Relaxed structures from a DFT study of gaseous WHF3; name: trifluorohydridotungsten

They can include metastable forms and fragments. An ion may have rearranged or come apart. Learned potentials proposed many of the starting structures.

The neutral form of WHF3 (3 F, 1 H and 1 W atoms, triplet), relaxed in ωB97X-D3(BJ):
5
pbc="F F F"
W 0.023 0.118 0.118
H -0.205 -1.059 -1.046
F -1.753 0.66 0.322
F 0.768 -0.957 1.452
F 1.167 1.238 -0.846

The cation of WHF3 (3 F, 1 H and 1 W atoms, charge +1, doublet), relaxed in ωB97X-D3(BJ):
5
pbc="F F F"
W 0.162 0.028 0.058
H -0.875 -0.799 -0.949
F -0.923 1.16 0.952
F 0.593 -1.326 1.135
F 1.044 0.937 -1.196

The anion of WHF3 (3 F, 1 H and 1 W atoms, charge -1, doublet), relaxed in ωB97X-D3(BJ):
5
pbc="F F F"
W 0.02 -0.004 -0.004
H 1.751 -0.322 -0.295
F -0.248 -1.845 0.123
F 0.38 1.821 -0.145
F -1.903 0.35 0.321
